Relaxed surfaces of P9Ti8 (P-3m1)

Miller indices refer to the conventional cell with roughly a = 3.5 Å, c = 25.5 Å. A slab's termination, or an adsorbate's site, needn't be the most stable one. Unless it was free, the lattice is the bulk crystal's, which may come from another functional.

A (0001) slab (P9Ti8), relaxed in RPBE:
17
Lattice="3.5196 0 0 -1.7598 3.048 0 0 0 38.364" pbc="T T F"
P 0 0 7.419
Ti 0 2.032 8.707
P 1.76 1.016 10.343
Ti 0 2.032 11.876
P 0 0 13.276
Ti 1.76 1.016 14.659
P 0 2.032 16.232
Ti 1.76 1.016 17.806
P 0 0 19.182
Ti 0 2.032 20.558
P 1.76 1.016 22.132
Ti 0 2.032 23.705
P 0 0 25.088
Ti 1.76 1.016 26.488
P 0 2.032 28.021
Ti 1.76 1.016 29.658
P 0 0 30.945

A (0001) slab with CO added as an adsorbate (COP27Ti24), relaxed in RPBE with the first 27 atoms held:
53
Lattice="0 6.0961 0 -5.2794 3.048 0 0 0 38.364" pbc="T T F"
P 0 0 6.169
P -1.76 3.048 6.169
P -3.52 6.096 6.169
Ti -3.52 2.032 7.457
Ti 0 2.032 7.457
Ti -1.76 5.08 7.457
P -1.76 1.016 9.093
P -3.52 4.064 9.093
P 0 4.064 9.093
Ti -3.52 2.032 10.626
Ti 0 2.032 10.626
Ti -1.76 5.08 10.626
P 0 0 12.026
P -1.76 3.048 12.026
P -3.52 6.096 12.026
Ti -1.76 1.016 13.409
Ti -3.52 4.064 13.409
Ti 0 4.064 13.409
P -3.52 2.032 14.982
P 0 2.032 14.982
P -1.76 5.08 14.982
Ti -1.76 1.016 16.556
Ti -3.52 4.064 16.556
Ti 0 4.064 16.556
P 0 0 17.932
P -1.76 3.048 17.932
P -3.52 6.096 17.932
Ti -3.519 2.032 19.308
Ti 0 2.032 19.308
Ti -1.76 5.08 19.308
P -1.759 1.016 20.884
P -3.52 4.064 20.884
P 0 4.065 20.884
Ti -3.518 2.031 22.457
Ti 0 2.034 22.457
Ti -1.762 5.079 22.457
P 0 0 23.85
P -1.76 3.048 23.831
P -3.52 6.096 23.831
Ti -1.785 1.031 25.224
Ti 0 4.034 25.224
Ti -3.494 4.079 25.224
P 0 1.967 26.788
P -3.576 2.065 26.787
P -1.703 5.113 26.787
Ti -1.844 1.064 28.361
Ti 0 3.969 28.362
Ti -3.436 4.112 28.362
P -1.759 3.048 29.72
P -3.52 6.096 29.72
P 0 0.002 29.754
C -5.276 9.13 31.451
O -5.274 9.114 32.613

A (0001) slab with CO added as an adsorbate (COP27Ti24), relaxed in RPBE with the first 27 atoms held:
53
Lattice="0 6.0961 0 -5.2794 3.048 0 0 0 38.364" pbc="T T F"
P 0 0 6.169
P -1.76 3.048 6.169
P -3.52 6.096 6.169
Ti -3.52 2.032 7.457
Ti 0 2.032 7.457
Ti -1.76 5.08 7.457
P -1.76 1.016 9.093
P -3.52 4.064 9.093
P 0 4.064 9.093
Ti -3.52 2.032 10.626
Ti 0 2.032 10.626
Ti -1.76 5.08 10.626
P 0 0 12.026
P -1.76 3.048 12.026
P -3.52 6.096 12.026
Ti -1.76 1.016 13.409
Ti -3.52 4.064 13.409
Ti 0 4.064 13.409
P -3.52 2.032 14.982
P 0 2.032 14.982
P -1.76 5.08 14.982
Ti -1.76 1.016 16.556
Ti -3.52 4.064 16.556
Ti 0 4.064 16.556
P 0 0 17.932
P -1.76 3.048 17.932
P -3.52 6.096 17.932
Ti -3.52 2.033 19.307
Ti 0 2.032 19.307
Ti -1.76 5.08 19.307
P -1.76 1.016 20.882
P -3.52 4.064 20.881
P 0 4.064 20.882
Ti -3.52 2.034 22.457
Ti -5.277 5.079 22.457
Ti -1.762 5.079 22.457
P -1.758 3.047 23.834
P -3.52 6.098 23.834
P -0.002 6.095 23.834
Ti -1.76 1.016 25.23
Ti -3.52 4.064 25.237
Ti 0 4.064 25.23
P -3.52 2.045 26.771
P -5.268 5.074 26.771
P -1.771 5.074 26.771
Ti -1.76 1.016 28.35
Ti 0 4.064 28.35
Ti -3.52 4.064 28.51
P -1.647 2.983 29.751
P -0.112 6.031 29.751
P -3.52 6.226 29.751
C -3.52 4.064 30.623
O -3.52 4.064 31.806
